Relaxed surfaces of NdNi4B (P6/mmm)

Miller indices refer to the conventional cell with roughly a = 5.0 Å, c = 6.9 Å. A slab's termination, or an adsorbate's site, needn't be the most stable one. Unless it was free, the lattice is the bulk crystal's, which may come from another functional.

A (0001) slab (4 B, 4 Nd and 16 Ni atoms), relaxed in RPBE with the first 9 atoms held:
24
Lattice="5.1198 0 0 -2.5599 4.4339 0 0 0 27.5371" pbc="T T F"
Nd 0 0 11.284
B 2.56 1.478 11.284
B 0 2.956 11.284
Ni 2.56 0 12.729
Ni -1.28 2.217 12.729
Ni 1.28 2.217 12.729
Nd 0 0 14.808
Ni 2.56 1.478 14.808
Ni 0 2.956 14.808
Nd 0 0 7.633
Ni 2.56 1.478 7.837
Ni 0 2.956 7.837
Ni 2.56 0 9.847
Ni -1.28 2.217 9.847
Ni 1.28 2.217 9.847
Ni 2.56 0 16.862
Ni -1.28 2.217 16.862
Ni 1.28 2.217 16.862
B 2.56 1.478 18.327
B 0 2.956 18.327
Nd 0 0 18.461
Ni 2.56 0 19.715
Ni -1.28 2.217 19.715
Ni 1.28 2.217 19.715

A (0001) slab with O added as an adsorbate (4 B, 4 Nd, 16 Ni and 1 O atoms), relaxed in RPBE with the first 18 atoms held:
25
Lattice="5.1198 0 0 -2.5599 4.4339 0 0 0 27.5371" pbc="T T F"
Ni 2.56 0 6.572
Ni -1.28 2.217 6.572
Ni 1.28 2.217 6.572
Nd 0 0 7.826
B 2.56 1.478 7.961
B 0 2.956 7.961
Ni 2.56 0 9.425
Ni -1.28 2.217 9.425
Ni 1.28 2.217 9.425
Nd 0 0 11.479
Ni 2.56 1.478 11.479
Ni 0 2.956 11.479
Ni 2.56 0 13.558
Ni -1.28 2.217 13.558
Ni 1.28 2.217 13.558
Nd 0 0 15.003
B 2.56 1.478 15.003
B 0 2.956 15.003
Ni -1.279 2.215 16.391
Ni 1.282 2.211 16.447
Ni 0.004 4.429 16.447
Ni 2.591 1.482 18.431
Ni -0.018 2.931 18.431
Nd -0.011 0.019 18.884
O -1.194 2.068 19.63

A (0001) slab (4 B, 4 Nd and 16 Ni atoms), relaxed in RPBE with the first 18 atoms held:
24
Lattice="5.1198 0 0 -2.5599 4.4339 0 0 0 27.5371" pbc="T T F"
Ni 2.56 0 6.572
Ni -1.28 2.217 6.572
Ni 1.28 2.217 6.572
Nd 0 0 7.826
B 2.56 1.478 7.961
B 0 2.956 7.961
Ni 2.56 0 9.425
Ni -1.28 2.217 9.425
Ni 1.28 2.217 9.425
Nd 0 0 11.479
Ni 2.56 1.478 11.479
Ni 0 2.956 11.479
Ni 2.56 0 13.558
Ni -1.28 2.217 13.558
Ni 1.28 2.217 13.558
Nd 0 0 15.003
B 2.56 1.478 15.003
B 0 2.956 15.003
Ni 2.56 0 16.444
Ni -1.28 2.217 16.442
Ni 1.28 2.217 16.444
Ni 2.562 1.48 18.455
Ni -0.003 2.955 18.455
Nd 0 0 18.662

A (0001) slab with CO added as an adsorbate (4 B, 1 C, 4 Nd, 16 Ni and 1 O atoms), relaxed in RPBE with the first 18 atoms held:
26
Lattice="5.1198 0 0 -2.5599 4.4339 0 0 0 27.5371" pbc="T T F"
Ni 2.56 0 6.572
Ni -1.28 2.217 6.572
Ni 1.28 2.217 6.572
Nd 0 0 7.826
B 2.56 1.478 7.961
B 0 2.956 7.961
Ni 2.56 0 9.425
Ni -1.28 2.217 9.425
Ni 1.28 2.217 9.425
Nd 0 0 11.479
Ni 2.56 1.478 11.479
Ni 0 2.956 11.479
Ni 2.56 0 13.558
Ni -1.28 2.217 13.558
Ni 1.28 2.217 13.558
Nd 0 0 15.003
B 2.56 1.478 15.003
B 0 2.956 15.003
Ni -1.28 2.217 16.388
Ni 2.56 0 16.482
Ni 1.28 2.217 16.482
Ni 2.711 1.565 18.522
Ni -0.151 2.869 18.522
Nd 0 0 18.596
C -1.28 2.217 19.915
O -1.28 2.217 21.118

A (0001) slab with CO added as an adsorbate (4 B, 1 C, 4 Nd, 16 Ni and 1 O atoms), relaxed in RPBE with the first 18 atoms held:
26
Lattice="5.1198 0 0 -2.5599 4.4339 0 0 0 27.5371" pbc="T T F"
Ni 2.56 0 6.572
Ni -1.28 2.217 6.572
Ni 1.28 2.217 6.572
Nd 0 0 7.826
B 2.56 1.478 7.961
B 0 2.956 7.961
Ni 2.56 0 9.425
Ni -1.28 2.217 9.425
Ni 1.28 2.217 9.425
Nd 0 0 11.479
Ni 2.56 1.478 11.479
Ni 0 2.956 11.479
Ni 2.56 0 13.558
Ni -1.28 2.217 13.558
Ni 1.28 2.217 13.558
Nd 0 0 15.003
B 2.56 1.478 15.003
B 0 2.956 15.003
Ni -1.28 2.217 16.381
Ni 2.565 0.001 16.473
Ni 1.276 2.213 16.474
Ni 2.7 1.541 18.497
Ni -0.125 2.871 18.497
Nd -2.522 4.37 18.692
C -1.182 2.051 19.843
O -0.894 1.552 20.916

A (0001) slab with CO added as an adsorbate (4 B, 1 C, 4 Nd, 16 Ni and 1 O atoms), relaxed in RPBE with the first 18 atoms held:
26
Lattice="5.1198 0 0 -2.5599 4.4339 0 0 0 27.5371" pbc="T T F"
Ni 2.56 0 6.572
Ni -1.28 2.217 6.572
Ni 1.28 2.217 6.572
Nd 0 0 7.826
B 2.56 1.478 7.961
B 0 2.956 7.961
Ni 2.56 0 9.425
Ni -1.28 2.217 9.425
Ni 1.28 2.217 9.425
Nd 0 0 11.479
Ni 2.56 1.478 11.479
Ni 0 2.956 11.479
Ni 2.56 0 13.558
Ni -1.28 2.217 13.558
Ni 1.28 2.217 13.558
Nd 0 0 15.003
B 2.56 1.478 15.003
B 0 2.956 15.003
Ni -1.273 2.221 16.448
Ni 1.272 2.222 16.448
Ni 0 4.426 16.448
Ni 2.558 1.479 18.42
Nd 5.118 0.001 18.632
Ni -0.002 2.957 18.554
C -0.018 2.967 20.294
O -0.029 2.974 21.47
